Relaxed structures from a DFT study of the reaction O-SiH3* + H2O → O-SiH2(OH)* + H2 (co-reactant's ligand exchange; following O-H* + SiH3(NiPr2) → O-SiH3* + HNiPr2; the grafted Si is bonded to one O of the surface) on amorphous SiO2 with 4.1 OH per nm²

They can include metastable forms and reference structures, such as a clean host or a free molecule. Learned potentials proposed many of the starting structures, and made any amorphous part.

A slab (H14O60Si30), relaxed in r2SCAN+rVV10 with the first 34 atoms held:
104
Lattice="12.0481 0 0 -0.1842 12.0409 0 0 0 25" pbc="T T F"
H 6.495 8.504 6
H 1.397 2.37 6.221
H 5.891 4.253 6.189
H 11.44 11.547 6.235
O 0.269 11.591 6.618
O 0.771 2.226 6.933
O 8.161 3.645 7.092
H 10.633 4.226 7.212
Si 6.606 3.958 7.436
Si 6.571 8.685 7.449
Si 0.771 0.764 7.654
O 7.192 10.182 7.744
H 2.94 4.14 7.884
Si 9.444 3.98 8.027
O 5.941 2.668 8.148
O 7.549 7.546 8.092
O 5.076 8.57 8.086
O 2.237 0.405 8.21
O 6.488 5.182 8.481
O 9.145 0.083 8.704
O 11.695 0.874 8.784
O 9.067 5.368 8.81
O 3.884 10.753 8.875
O 9.703 2.679 8.951
Si 7.654 6.183 8.968
Si 7.948 10.878 9.001
Si 3.326 0.06 9.347
Si 10.2 1.178 9.301
Si 4.285 9.267 9.312
O 8.806 9.659 9.647
O 2.968 8.441 9.835
O 6.863 11.426 10.101
O 5.329 9.28 10.562
O 2.308 11.819 10.685
Si 3.018 4.294 9.33
O 3.014 5.891 9.455
O 4.47 1.165 9.661
Si 5.368 2.514 9.67
O 4.388 3.748 9.987
O 1.813 3.591 10.16
O 7.323 6.418 10.536
Si 2.854 7.018 10.569
O 6.528 2.619 10.812
O 10.354 1.095 10.901
Si 9.198 9.473 11.215
O 1.41 6.779 11.274
O 11.731 3.279 11.549
O 10.685 9.999 11.5
O 4.138 7.026 11.573
Si 1.3 3.309 11.672
O 9.005 7.959 11.712
Si 7.108 11.49 11.706
O 9.041 3.183 11.768
Si 10.45 2.368 11.907
Si 4.963 8.399 11.91
O 7.968 0.861 12.038
Si 7.61 2.433 12.012
Si 7.659 7.082 11.966
Si 2.015 0.278 12.143
O 8.182 10.361 12.102
O 1.945 1.912 12.226
O 0.34 11.78 12.388
O 6.41 7.998 12.487
O 1.692 4.569 12.651
Si 1.181 6.12 12.742
O 5.866 11.321 12.727
O 3.968 9.252 12.848
Si 11.426 10.57 12.815
O 7.945 6.052 13.171
O 11.716 6.137 13.345
O 2.775 11.62 13.264
O 10.72 1.831 13.399
O 0.222 9.308 13.368
O 7.141 2.759 13.525
O 1.966 7.172 13.712
O 10.366 11.224 13.881
Si 3.375 10.272 13.956
Si 1.173 8.45 14.37
Si 5.957 11.277 14.38
Si 10.301 0.697 14.469
H 8.028 10.431 14.539
Si 8.238 6.464 14.731
O 8.756 0.947 14.829
Si 11.197 6.598 14.836
O 9.707 7.184 14.759
O 6.233 0.729 14.947
Si 7.387 1.856 14.882
O 2.281 9.499 14.88
O 7.136 10.262 14.862
O 4.577 10.673 14.937
H 7.036 8.346 15.138
O 7.111 7.406 15.363
O 0.155 7.745 15.424
H 0.676 2.954 15.644
O 8.345 5.112 15.63
H 1.737 0.801 15.736
O 11.226 0.888 15.773
H 11.816 4.644 15.833
O 11.114 5.303 15.826
H 9.25 4.935 15.935
H 7.531 3.707 16.073
Si 0.584 1.585 16.234
O 7.303 2.763 16.187
H 0.601 1.689 17.705

A slab (H14O60Si30), relaxed in r2SCAN+rVV10 with the first 34 atoms held:
104
Lattice="12.0481 0 0 -0.1842 12.0409 0 0 0 25" pbc="T T F"
H 6.495 8.504 6
H 1.397 2.37 6.221
H 5.891 4.253 6.189
H 11.44 11.547 6.235
O 0.269 11.591 6.618
O 0.771 2.226 6.933
O 8.161 3.645 7.092
H 10.633 4.226 7.212
Si 6.606 3.958 7.436
Si 6.571 8.685 7.449
Si 0.771 0.764 7.654
O 7.192 10.182 7.744
H 2.94 4.14 7.884
Si 9.444 3.98 8.027
O 5.941 2.668 8.148
O 7.549 7.546 8.092
O 5.076 8.57 8.086
O 2.237 0.405 8.21
O 6.488 5.182 8.481
O 9.145 0.083 8.704
O 11.695 0.874 8.784
O 9.067 5.368 8.81
O 3.884 10.753 8.875
O 9.703 2.679 8.951
Si 7.654 6.183 8.968
Si 7.948 10.878 9.001
Si 3.326 0.06 9.347
Si 10.2 1.178 9.301
Si 4.285 9.267 9.312
O 8.806 9.659 9.647
O 2.968 8.441 9.835
O 6.863 11.426 10.101
O 5.329 9.28 10.562
O 2.308 11.819 10.685
Si 3.017 4.295 9.33
O 3.013 5.892 9.458
O 4.47 1.165 9.66
Si 5.367 2.514 9.67
O 4.386 3.748 9.988
O 1.81 3.595 10.16
O 7.321 6.418 10.536
Si 2.853 7.02 10.571
O 6.529 2.621 10.811
O 10.352 1.094 10.902
Si 9.198 9.471 11.214
O 1.41 6.782 11.279
O 10.687 9.989 11.493
O 11.73 3.278 11.552
O 4.136 7.028 11.576
Si 1.298 3.31 11.672
O 9.001 7.958 11.713
Si 7.11 11.49 11.705
O 9.043 3.181 11.774
Si 10.451 2.364 11.912
Si 4.961 8.402 11.911
O 7.967 0.861 12.037
Si 7.61 2.434 12.011
Si 7.655 7.082 11.966
Si 2.012 0.28 12.142
O 8.184 10.363 12.102
O 1.946 1.914 12.221
O 0.336 11.781 12.372
O 6.408 7.999 12.489
O 1.689 4.569 12.653
Si 1.18 6.121 12.747
O 5.868 11.321 12.727
O 3.965 9.257 12.846
Si 11.433 10.565 12.804
O 7.938 6.051 13.171
O 11.715 6.142 13.35
O 2.766 11.624 13.269
O 10.723 1.824 13.404
O 0.238 9.308 13.353
O 7.137 2.759 13.524
O 1.968 7.17 13.719
O 10.369 11.211 13.87
Si 3.373 10.277 13.956
Si 1.177 8.453 14.368
Si 5.957 11.277 14.38
Si 10.304 0.678 14.462
H 8.024 10.418 14.525
Si 8.235 6.466 14.729
O 8.758 0.943 14.819
Si 11.193 6.613 14.836
O 9.701 7.192 14.751
O 6.236 0.729 14.949
Si 7.39 1.854 14.878
O 2.285 9.5 14.883
O 7.135 10.26 14.862
O 4.576 10.676 14.936
H 7.031 8.346 15.138
O 7.108 7.406 15.364
O 0.151 7.762 15.421
O 8.348 5.115 15.631
O 11.234 0.822 15.768
O 11.105 5.331 15.841
H 11.835 4.711 15.933
H 9.252 4.948 15.946
H 7.543 3.705 16.069
O 7.322 2.76 16.186
H 0.534 2.927 16.261
Si 11.677 1.923 16.894
H 10.489 2.634 17.42
H 0.364 1.234 17.971

A slab (H14O60Si30), relaxed in r2SCAN+rVV10 with the first 34 atoms held:
104
Lattice="12.0481 0 0 -0.1842 12.0409 0 0 0 25" pbc="T T F"
H 6.495 8.504 6
H 1.397 2.37 6.221
H 5.891 4.253 6.189
H 11.44 11.547 6.235
O 0.269 11.591 6.618
O 0.771 2.226 6.933
O 8.161 3.645 7.092
H 10.633 4.226 7.212
Si 6.606 3.958 7.436
Si 6.571 8.685 7.449
Si 0.771 0.764 7.654
O 7.192 10.182 7.744
H 2.94 4.14 7.884
Si 9.444 3.98 8.027
O 5.941 2.668 8.148
O 7.549 7.546 8.092
O 5.076 8.57 8.086
O 2.237 0.405 8.21
O 6.488 5.182 8.481
O 9.145 0.083 8.704
O 11.695 0.874 8.784
O 9.067 5.368 8.81
O 3.884 10.753 8.875
O 9.703 2.679 8.951
Si 7.654 6.183 8.968
Si 7.948 10.878 9.001
Si 3.326 0.06 9.347
Si 10.2 1.178 9.301
Si 4.285 9.267 9.312
O 8.806 9.659 9.647
O 2.968 8.441 9.835
O 6.863 11.426 10.101
O 5.329 9.28 10.562
O 2.308 11.819 10.685
Si 3.016 4.294 9.33
O 3.01 5.891 9.456
O 4.47 1.165 9.66
Si 5.367 2.515 9.669
O 4.386 3.749 9.987
O 1.81 3.593 10.16
O 7.323 6.419 10.536
Si 2.853 7.019 10.57
O 6.53 2.622 10.808
O 10.351 1.093 10.902
Si 9.199 9.473 11.214
O 1.41 6.783 11.277
O 10.687 9.995 11.498
O 11.73 3.273 11.552
O 4.138 7.025 11.572
Si 1.298 3.308 11.672
O 9.005 7.96 11.714
Si 7.108 11.489 11.705
O 9.042 3.179 11.776
Si 10.451 2.361 11.915
Si 4.963 8.398 11.909
O 7.961 0.862 12.041
Si 7.607 2.436 12.011
Si 7.659 7.083 11.965
Si 2.016 0.279 12.144
O 8.185 10.364 12.102
O 1.949 1.913 12.223
O 0.341 11.78 12.386
O 6.41 7.997 12.488
O 1.687 4.57 12.653
Si 1.179 6.122 12.744
O 5.866 11.313 12.726
O 3.967 9.25 12.847
Si 11.426 10.571 12.812
O 7.945 6.051 13.169
O 2.778 11.619 13.262
O 10.724 1.826 13.407
O 11.715 6.143 13.351
O 0.224 9.312 13.371
O 7.127 2.766 13.519
O 1.965 7.173 13.716
O 10.367 11.223 13.88
Si 3.378 10.273 13.955
Si 1.175 8.453 14.371
Si 5.958 11.276 14.379
Si 10.295 0.697 14.478
H 8.03 10.431 14.531
Si 8.238 6.459 14.729
O 8.748 0.963 14.82
Si 11.198 6.608 14.84
O 9.705 7.183 14.76
O 6.227 0.73 14.94
Si 7.375 1.863 14.876
O 2.287 9.498 14.881
O 7.14 10.265 14.864
O 4.58 10.668 14.937
H 7.036 8.339 15.141
O 7.111 7.399 15.365
O 0.158 7.752 15.429
O 8.347 5.104 15.624
H 1.651 0.398 15.787
O 11.192 0.869 15.8
O 11.113 5.322 15.842
H 9.248 4.926 15.939
H 11.877 4.76 15.988
H 7.516 3.707 16.074
O 7.276 2.767 16.183
Si 0.411 0.147 16.56
H -0.012 10.727 16.65
H 0.526 0.738 17.909

A slab (H14O60Si30), relaxed in r2SCAN+rVV10 with the first 34 atoms held:
104
Lattice="12.0481 0 0 -0.1842 12.0409 0 0 0 25" pbc="T T F"
H 6.495 8.504 6
H 1.397 2.37 6.221
H 5.891 4.253 6.189
H 11.44 11.547 6.236
O 0.269 11.59 6.618
O 0.771 2.226 6.933
O 8.161 3.645 7.092
H 10.634 4.226 7.212
Si 6.606 3.958 7.436
Si 6.571 8.685 7.449
Si 0.771 0.764 7.654
O 7.192 10.182 7.744
H 2.94 4.14 7.884
Si 9.444 3.98 8.027
O 5.941 2.668 8.148
O 7.549 7.546 8.092
O 5.076 8.57 8.086
O 2.237 0.405 8.21
O 6.488 5.182 8.481
O 9.145 0.083 8.704
O 11.695 0.874 8.784
O 9.067 5.368 8.81
O 3.884 10.753 8.875
O 9.703 2.679 8.951
Si 7.654 6.183 8.968
Si 7.948 10.878 9
Si 3.326 0.06 9.346
Si 10.2 1.178 9.301
Si 4.285 9.267 9.312
O 8.806 9.659 9.647
O 2.968 8.441 9.835
O 6.863 11.426 10.101
O 5.329 9.28 10.562
O 2.308 11.819 10.685
Si 3.018 4.295 9.33
O 3.012 5.891 9.456
O 4.469 1.166 9.66
Si 5.367 2.515 9.67
O 4.388 3.749 9.987
O 1.813 3.591 10.159
O 7.325 6.418 10.536
Si 2.854 7.019 10.57
O 6.528 2.62 10.812
O 10.354 1.095 10.901
Si 9.199 9.473 11.215
O 1.411 6.78 11.277
O 11.732 3.279 11.55
O 10.684 10 11.5
O 4.138 7.025 11.573
Si 1.301 3.309 11.672
O 9.006 7.96 11.713
Si 7.108 11.49 11.706
O 9.042 3.183 11.768
Si 10.451 2.368 11.907
Si 4.964 8.398 11.91
O 7.968 0.861 12.038
Si 7.61 2.434 12.012
Si 7.66 7.082 11.966
Si 2.016 0.278 12.144
O 8.182 10.362 12.102
O 1.946 1.913 12.226
O 0.34 11.781 12.388
O 6.411 7.997 12.487
O 1.693 4.569 12.652
Si 1.182 6.12 12.745
O 5.866 11.321 12.727
O 3.969 9.249 12.85
Si 11.426 10.571 12.816
O 7.946 6.052 13.17
O 11.717 6.136 13.35
O 2.778 11.619 13.261
O 10.72 1.831 13.4
O 0.223 9.308 13.367
O 7.141 2.761 13.524
O 1.967 7.174 13.714
O 10.367 11.225 13.882
Si 3.376 10.272 13.955
Si 1.173 8.451 14.371
Si 5.957 11.278 14.38
Si 10.299 0.697 14.471
H 8.029 10.433 14.542
Si 8.238 6.466 14.73
O 8.755 0.947 14.83
Si 11.197 6.601 14.839
O 9.707 7.187 14.758
O 6.233 0.73 14.946
Si 7.386 1.857 14.882
O 2.281 9.501 14.88
O 7.136 10.263 14.863
O 4.577 10.674 14.938
H 7.038 8.35 15.136
O 7.111 7.41 15.36
O 0.155 7.749 15.425
H 1.725 0.813 15.558
O 8.345 5.115 15.631
O 11.221 0.888 15.777
H 0.671 2.959 15.769
O 11.109 5.312 15.835
H 11.818 4.662 15.87
H 9.25 4.941 15.939
H 7.529 3.708 16.073
Si 0.61 1.535 16.213
O 7.3 2.765 16.187
H 0.728 1.479 17.682

A slab (H16O61Si30), relaxed in r2SCAN+rVV10 with the first 34 atoms held:
107
Lattice="12.0481 0 0 -0.1842 12.0409 0 0 0 25" pbc="T T F"
H 6.495 8.504 6
H 1.397 2.37 6.221
H 5.891 4.253 6.189
H 11.44 11.547 6.236
O 0.269 11.59 6.618
O 0.771 2.226 6.933
O 8.161 3.645 7.092
H 10.634 4.226 7.212
Si 6.606 3.958 7.436
Si 6.571 8.685 7.449
Si 0.771 0.764 7.654
O 7.192 10.182 7.744
H 2.94 4.14 7.884
Si 9.444 3.98 8.027
O 5.941 2.668 8.148
O 7.549 7.546 8.092
O 5.076 8.57 8.086
O 2.237 0.405 8.21
O 6.488 5.182 8.481
O 9.145 0.083 8.704
O 11.695 0.874 8.784
O 9.067 5.368 8.81
O 3.884 10.753 8.875
O 9.703 2.679 8.951
Si 7.654 6.183 8.968
Si 7.948 10.878 9
Si 3.326 0.06 9.346
Si 10.2 1.178 9.301
Si 4.285 9.267 9.312
O 8.806 9.659 9.647
O 2.968 8.441 9.835
O 6.863 11.426 10.101
O 5.329 9.28 10.562
O 2.308 11.819 10.685
Si 3.029 4.302 9.328
O 3.037 5.898 9.449
O 4.469 1.165 9.661
Si 5.37 2.512 9.671
O 4.391 3.746 9.99
O 1.818 3.61 10.161
O 7.32 6.418 10.535
Si 2.862 7.017 10.57
O 6.531 2.614 10.813
O 10.355 1.096 10.901
Si 9.196 9.467 11.213
O 1.421 6.753 11.27
O 11.728 3.284 11.532
O 10.685 9.99 11.49
O 4.14 7.03 11.579
Si 1.294 3.314 11.662
O 9.002 7.955 11.709
Si 7.111 11.491 11.705
O 9.042 3.183 11.772
Si 10.451 2.371 11.903
Si 4.966 8.403 11.914
O 7.977 0.859 12.037
Si 7.612 2.431 12.014
Si 7.658 7.077 11.967
Si 2.008 0.278 12.141
O 8.182 10.359 12.103
O 1.937 1.917 12.227
O 0.329 11.786 12.368
O 6.413 8 12.489
O 1.677 4.555 12.676
Si 1.172 6.121 12.748
O 5.869 11.33 12.727
O 3.971 9.263 12.847
Si 11.431 10.564 12.8
O 7.941 6.043 13.166
O 11.707 6.155 13.333
O 2.756 11.623 13.273
O 10.739 1.834 13.393
O 0.245 9.317 13.35
O 7.14 2.754 13.525
O 1.966 7.171 13.711
O 10.365 11.216 13.864
Si 3.371 10.276 13.959
Si 10.31 0.692 14.447
Si 1.171 8.449 14.371
Si 5.959 11.279 14.381
H 8.006 10.37 14.46
H 1.355 3.406 14.716
Si 8.247 6.451 14.728
O 9.698 7.208 14.736
O 8.776 0.961 14.827
Si 11.183 6.598 14.838
Si 7.398 1.861 14.887
O 2.286 9.493 14.882
O 7.133 10.253 14.853
O 4.572 10.689 14.936
O 6.253 0.726 14.958
H 7.017 8.307 15.152
O 7.101 7.367 15.369
O 0.14 7.761 15.413
H 0.339 2.5 15.455
O 0.803 3.35 15.504
O 8.395 5.097 15.616
O 11.29 0.888 15.723
H 11.788 4.585 15.717
O 11.112 5.308 15.805
H 9.32 4.945 15.893
H 7.582 3.707 16.08
O 7.319 2.77 16.189
H 0.008 10.694 16.516
Si 11.617 12.018 17.014
H 0.883 0.708 17.621
H 10.503 11.858 17.972

A slab (H16O61Si30), relaxed in r2SCAN+rVV10 with the first 34 atoms held:
107
Lattice="12.0481 0 0 -0.1842 12.0409 0 0 0 25" pbc="T T F"
H 6.495 8.504 6
H 1.397 2.37 6.221
H 5.891 4.253 6.189
H 11.44 11.547 6.236
O 0.269 11.59 6.618
O 0.771 2.226 6.933
O 8.161 3.645 7.092
H 10.634 4.226 7.212
Si 6.606 3.958 7.436
Si 6.571 8.685 7.449
Si 0.771 0.764 7.654
O 7.192 10.182 7.744
H 2.94 4.14 7.884
Si 9.444 3.98 8.027
O 5.941 2.668 8.148
O 7.549 7.546 8.092
O 5.076 8.57 8.086
O 2.237 0.405 8.21
O 6.488 5.182 8.481
O 9.145 0.083 8.704
O 11.695 0.874 8.784
O 9.067 5.368 8.81
O 3.884 10.753 8.875
O 9.703 2.679 8.951
Si 7.654 6.183 8.968
Si 7.948 10.878 9
Si 3.326 0.06 9.346
Si 10.2 1.178 9.301
Si 4.285 9.267 9.312
O 8.806 9.659 9.647
O 2.968 8.441 9.835
O 6.863 11.426 10.101
O 5.329 9.28 10.562
O 2.308 11.819 10.685
Si 3.025 4.3 9.327
O 3.033 5.896 9.448
O 4.47 1.165 9.661
Si 5.369 2.513 9.67
O 4.388 3.745 9.99
O 1.814 3.605 10.159
O 7.321 6.419 10.535
Si 2.862 7.016 10.568
O 6.532 2.621 10.807
O 10.352 1.095 10.901
Si 9.195 9.47 11.216
O 1.419 6.755 11.266
O 11.73 3.277 11.543
O 10.681 9.997 11.5
O 4.14 7.028 11.576
Si 1.296 3.31 11.663
O 9.001 7.957 11.711
Si 7.107 11.491 11.706
O 9.043 3.181 11.78
Si 10.451 2.364 11.909
Si 4.964 8.402 11.913
O 7.969 0.862 12.032
Si 7.608 2.434 12.011
Si 7.657 7.078 11.967
Si 2.01 0.276 12.142
O 8.18 10.362 12.105
O 1.943 1.916 12.229
O 0.331 11.786 12.367
O 6.411 7.999 12.489
O 1.686 4.556 12.67
Si 1.173 6.119 12.742
O 5.865 11.328 12.729
O 3.967 9.259 12.846
Si 11.434 10.567 12.808
O 7.939 6.041 13.165
O 11.708 6.15 13.325
O 0.244 9.313 13.349
O 2.757 11.619 13.272
O 10.737 1.821 13.397
O 7.123 2.758 13.519
O 1.966 7.167 13.708
O 10.384 11.22 13.886
Si 3.367 10.27 13.96
Si 1.169 8.444 14.368
Si 5.95 11.279 14.383
Si 10.292 0.69 14.459
H 8.006 10.391 14.492
H 1.46 3.437 14.748
Si 8.247 6.446 14.727
O 9.7 7.198 14.736
O 8.743 0.94 14.8
Si 11.186 6.588 14.832
Si 7.377 1.858 14.875
O 2.282 9.488 14.883
O 7.126 10.26 14.863
O 4.568 10.679 14.938
O 6.224 0.732 14.953
H 7.021 8.306 15.156
H 0.392 2.473 15.31
O 7.104 7.365 15.37
O 0.14 7.751 15.409
O 0.826 3.325 15.465
O 8.394 5.091 15.615
H 11.789 4.57 15.698
O 11.208 0.921 15.773
O 11.116 5.291 15.791
H 9.319 4.936 15.889
H 7.588 3.699 16.075
O 7.33 2.76 16.184
Si 10.906 1.097 17.4
H 10.476 2.491 17.65
H 9.847 0.146 17.804
H 0.125 0.814 18.102

A slab (H16O61Si30), relaxed in r2SCAN+rVV10 with the first 34 atoms held:
107
Lattice="12.0481 0 0 -0.1842 12.0409 0 0 0 25" pbc="T T F"
H 6.495 8.504 6
H 1.397 2.37 6.221
H 5.891 4.253 6.189
H 11.44 11.547 6.236
O 0.269 11.59 6.618
O 0.771 2.226 6.933
O 8.161 3.645 7.092
H 10.634 4.226 7.212
Si 6.606 3.958 7.436
Si 6.571 8.685 7.449
Si 0.771 0.764 7.654
O 7.192 10.182 7.744
H 2.94 4.14 7.884
Si 9.444 3.98 8.027
O 5.941 2.668 8.148
O 7.549 7.546 8.092
O 5.076 8.57 8.086
O 2.237 0.405 8.21
O 6.488 5.182 8.481
O 9.145 0.083 8.704
O 11.695 0.874 8.784
O 9.067 5.368 8.81
O 3.884 10.753 8.875
O 9.703 2.679 8.951
Si 7.654 6.183 8.968
Si 7.948 10.878 9
Si 3.326 0.06 9.346
Si 10.2 1.178 9.301
Si 4.285 9.267 9.312
O 8.806 9.659 9.647
O 2.968 8.441 9.835
O 6.863 11.426 10.101
O 5.329 9.28 10.562
O 2.308 11.819 10.685
Si 3.027 4.304 9.327
O 3.046 5.9 9.439
O 4.47 1.164 9.66
Si 5.37 2.512 9.67
O 4.386 3.743 9.991
O 1.812 3.63 10.169
O 7.325 6.42 10.535
Si 2.868 7.015 10.564
O 6.532 2.622 10.806
O 10.353 1.094 10.902
Si 9.199 9.474 11.215
O 1.425 6.742 11.261
O 11.73 3.273 11.547
O 10.684 10.006 11.496
O 4.144 7.026 11.575
Si 1.294 3.309 11.667
O 9.01 7.959 11.709
Si 7.108 11.49 11.707
O 9.044 3.18 11.776
Si 10.45 2.359 11.918
Si 4.97 8.4 11.912
O 7.966 0.862 12.034
Si 7.61 2.435 12.01
Si 7.666 7.081 11.966
Si 2.016 0.28 12.142
O 8.181 10.361 12.103
O 1.957 1.921 12.22
O 0.338 11.793 12.379
O 6.417 7.998 12.488
O 1.675 4.555 12.691
Si 1.17 6.128 12.742
O 5.867 11.322 12.73
Si 11.427 10.581 12.81
O 3.975 9.249 12.853
O 7.95 6.045 13.165
O 11.706 6.162 13.328
O 2.78 11.619 13.254
O 10.728 1.827 13.407
O 0.235 9.323 13.353
O 7.123 2.764 13.515
O 1.964 7.178 13.704
O 10.376 11.23 13.884
Si 3.377 10.274 13.955
Si 1.168 8.458 14.365
Si 5.955 11.283 14.384
Si 10.296 0.703 14.485
H 1.594 3.795 14.596
H 8.025 10.436 14.559
Si 8.251 6.446 14.728
O 9.701 7.202 14.747
O 8.743 0.959 14.808
Si 11.189 6.602 14.837
O 6.222 0.738 14.947
Si 7.376 1.866 14.876
O 2.283 9.5 14.878
O 7.129 10.268 14.874
O 4.573 10.68 14.94
H 7.025 8.303 15.152
O 7.104 7.363 15.369
O 0.147 7.762 15.414
H 1.636 0.524 15.509
O 1.19 3.655 15.464
O 8.394 5.091 15.614
O 11.167 0.88 15.818
H 11.877 4.665 15.764
O 11.128 5.303 15.799
H 9.316 4.919 15.884
H 1.917 3.638 16.093
H 7.568 3.707 16.072
O 7.283 2.777 16.178
Si 0.542 0.449 16.508
H 0.256 11.1 17.01
H 0.822 1.375 17.625

A slab (H16O61Si30), relaxed in r2SCAN+rVV10 with the first 34 atoms held:
107
Lattice="12.0481 0 0 -0.1842 12.0409 0 0 0 25" pbc="T T F"
H 6.495 8.504 6
H 1.397 2.37 6.221
H 5.891 4.253 6.189
H 11.44 11.547 6.236
O 0.269 11.59 6.618
O 0.771 2.226 6.933
O 8.161 3.645 7.092
H 10.634 4.226 7.212
Si 6.606 3.958 7.436
Si 6.571 8.685 7.449
Si 0.771 0.764 7.654
O 7.192 10.182 7.744
H 2.94 4.14 7.884
Si 9.444 3.98 8.027
O 5.941 2.668 8.148
O 7.549 7.546 8.092
O 5.076 8.57 8.086
O 2.237 0.405 8.21
O 6.488 5.182 8.481
O 9.145 0.083 8.704
O 11.695 0.874 8.784
O 9.067 5.368 8.81
O 3.884 10.753 8.875
O 9.703 2.679 8.951
Si 7.654 6.183 8.968
Si 7.948 10.878 9
Si 3.326 0.06 9.346
Si 10.2 1.178 9.301
Si 4.285 9.267 9.312
O 8.806 9.659 9.647
O 2.968 8.441 9.835
O 6.863 11.426 10.101
O 5.329 9.28 10.562
O 2.308 11.819 10.685
Si 3.027 4.303 9.327
O 3.047 5.9 9.439
O 4.471 1.164 9.66
Si 5.37 2.512 9.67
O 4.386 3.742 9.991
O 1.812 3.629 10.168
O 7.324 6.42 10.535
Si 2.868 7.014 10.563
O 6.532 2.621 10.806
O 10.353 1.095 10.902
Si 9.198 9.475 11.215
O 1.424 6.743 11.259
O 11.729 3.275 11.544
O 10.682 10.007 11.5
O 4.143 7.026 11.575
Si 1.293 3.31 11.666
O 9.008 7.96 11.71
Si 7.108 11.49 11.707
O 9.042 3.18 11.776
Si 10.449 2.361 11.916
Si 4.97 8.4 11.912
O 7.966 0.862 12.035
Si 7.609 2.434 12.01
Si 7.665 7.081 11.966
Si 2.015 0.281 12.142
O 8.18 10.361 12.103
O 1.954 1.92 12.219
O 0.337 11.793 12.379
O 6.416 7.997 12.489
O 1.676 4.555 12.688
Si 1.169 6.127 12.739
O 5.867 11.321 12.729
Si 11.424 10.584 12.813
O 3.974 9.251 12.851
O 7.949 6.044 13.164
O 11.705 6.163 13.324
O 2.778 11.619 13.256
O 10.729 1.831 13.405
O 0.232 9.325 13.359
O 7.12 2.764 13.515
O 1.963 7.179 13.7
O 10.374 11.235 13.886
Si 3.376 10.273 13.955
Si 1.167 8.457 14.365
Si 5.955 11.281 14.384
Si 10.298 0.71 14.486
H 1.621 3.805 14.605
H 8.024 10.428 14.552
Si 8.253 6.442 14.727
O 9.703 7.197 14.748
O 8.745 0.968 14.812
Si 11.191 6.598 14.834
O 6.224 0.735 14.947
Si 7.374 1.868 14.876
O 2.284 9.498 14.878
O 7.129 10.264 14.871
O 4.573 10.679 14.939
H 7.024 8.297 15.154
O 7.106 7.356 15.372
O 0.149 7.756 15.414
H 1.646 0.564 15.532
O 1.226 3.684 15.48
O 8.397 5.084 15.61
O 11.17 0.892 15.816
H 11.888 4.67 15.768
O 11.131 5.297 15.794
H 9.319 4.911 15.88
H 1.96 3.701 16.102
H 7.561 3.707 16.075
O 7.267 2.779 16.177
Si 0.546 0.489 16.524
H 0.27 11.145 17.043
H 0.801 1.432 17.633

A slab (H14O61Si30), relaxed in r2SCAN+rVV10 with the first 34 atoms held:
105
Lattice="12.0481 0 0 -0.1842 12.0409 0 0 0 25" pbc="T T F"
H 6.495 8.504 6
H 1.397 2.37 6.221
H 5.891 4.253 6.189
H 11.44 11.547 6.236
O 0.269 11.59 6.618
O 0.771 2.226 6.933
O 8.161 3.645 7.092
H 10.634 4.226 7.212
Si 6.606 3.958 7.436
Si 6.571 8.685 7.449
Si 0.771 0.764 7.654
O 7.192 10.182 7.744
H 2.94 4.14 7.884
Si 9.444 3.98 8.027
O 5.941 2.668 8.148
O 7.549 7.546 8.092
O 5.076 8.57 8.086
O 2.237 0.405 8.21
O 6.488 5.182 8.481
O 9.145 0.083 8.704
O 11.695 0.874 8.784
O 9.067 5.368 8.81
O 3.884 10.753 8.875
O 9.703 2.679 8.951
Si 7.654 6.183 8.968
Si 7.948 10.878 9
Si 3.326 0.06 9.346
Si 10.2 1.178 9.301
Si 4.285 9.267 9.312
O 8.806 9.659 9.647
O 2.968 8.441 9.835
O 6.863 11.426 10.101
O 5.329 9.28 10.562
O 2.308 11.819 10.685
Si 3.011 4.297 9.331
O 2.999 5.891 9.472
O 4.472 1.166 9.663
Si 5.363 2.519 9.667
O 4.385 3.753 9.986
O 1.81 3.575 10.149
O 7.339 6.414 10.543
Si 2.838 7.024 10.583
O 6.531 2.641 10.805
O 10.357 1.091 10.9
Si 9.194 9.479 11.216
O 1.4 6.79 11.296
O 10.689 9.991 11.471
O 11.747 3.265 11.56
O 4.125 7.036 11.585
O 9.066 3.191 11.749
Si 1.316 3.307 11.671
O 9.004 7.97 11.733
Si 7.109 11.502 11.706
Si 10.467 2.358 11.909
Si 4.958 8.404 11.913
O 7.977 0.876 12.012
Si 7.634 2.449 11.979
Si 7.66 7.089 11.972
Si 2.01 0.284 12.137
O 8.178 10.371 12.102
O 1.968 1.914 12.223
O 0.325 11.8 12.338
O 6.406 7.999 12.481
O 1.716 4.568 12.634
O 5.865 11.384 12.738
Si 1.169 6.105 12.76
Si 11.464 10.552 12.769
O 3.99 9.27 12.868
O 7.937 6.079 13.201
O 0.298 9.31 13.29
O 2.74 11.611 13.271
O 10.707 1.811 13.404
O 11.706 6.112 13.355
O 7.196 2.775 13.509
O 1.959 7.148 13.739
O 10.418 11.175 13.862
Si 3.354 10.274 13.968
Si 10.342 0.636 14.445
Si 1.156 8.436 14.362
Si 5.919 11.366 14.39
O 8.761 0.819 14.765
Si 7.48 1.841 14.825
Si 8.146 6.521 14.763
H 8.016 10.776 14.801
Si 11.3 6.432 14.931
O 2.278 9.477 14.889
O 7.132 10.404 14.902
O 4.55 10.742 14.939
O 6.231 0.825 14.966
O 9.722 6.729 14.993
H 7.273 8.693 15.016
O 7.272 7.754 15.274
O 0.077 7.787 15.378
O 7.573 5.318 15.733
O 11.216 0.79 15.782
H 7.583 3.763 15.939
O 11.751 5.241 15.896
O 7.692 2.79 16.108
H 11.144 4.536 16.195
H 6.931 5.68 16.353
H 9.369 2.977 16.703
O 10.333 3.11 16.818
Si 11.276 1.793 17.079
H 0.602 2.294 17.234
H 10.802 1.028 18.25
